Relaxed crystal structures

NiIrCu (P4/nmm), relaxed in r2SCAN:
{"group": "P4/nmm", "origin": 2, "cell": {"a": 2.669, "c": 10.257}, "sites": [["Cu", "2c", 0.25, 0.25, 0.0785], ["Ni", "2c", 0.25, 0.25, 0.7633], ["Ir", "2c", 0.25, 0.25, 0.4075]]}

NiIr2Cu (P4mm), relaxed in r2SCAN:
{"group": "P4mm", "cell": {"a": 2.7, "c": 6.968}, "sites": [["Cu", "1a", 0, 0, 0], ["Ni", "1b", 0.5, 0.5, 0.2271], ["Ir", "1a", 0, 0, 0.4737], ["Ir", "1b", 0.5, 0.5, 0.7392]]}
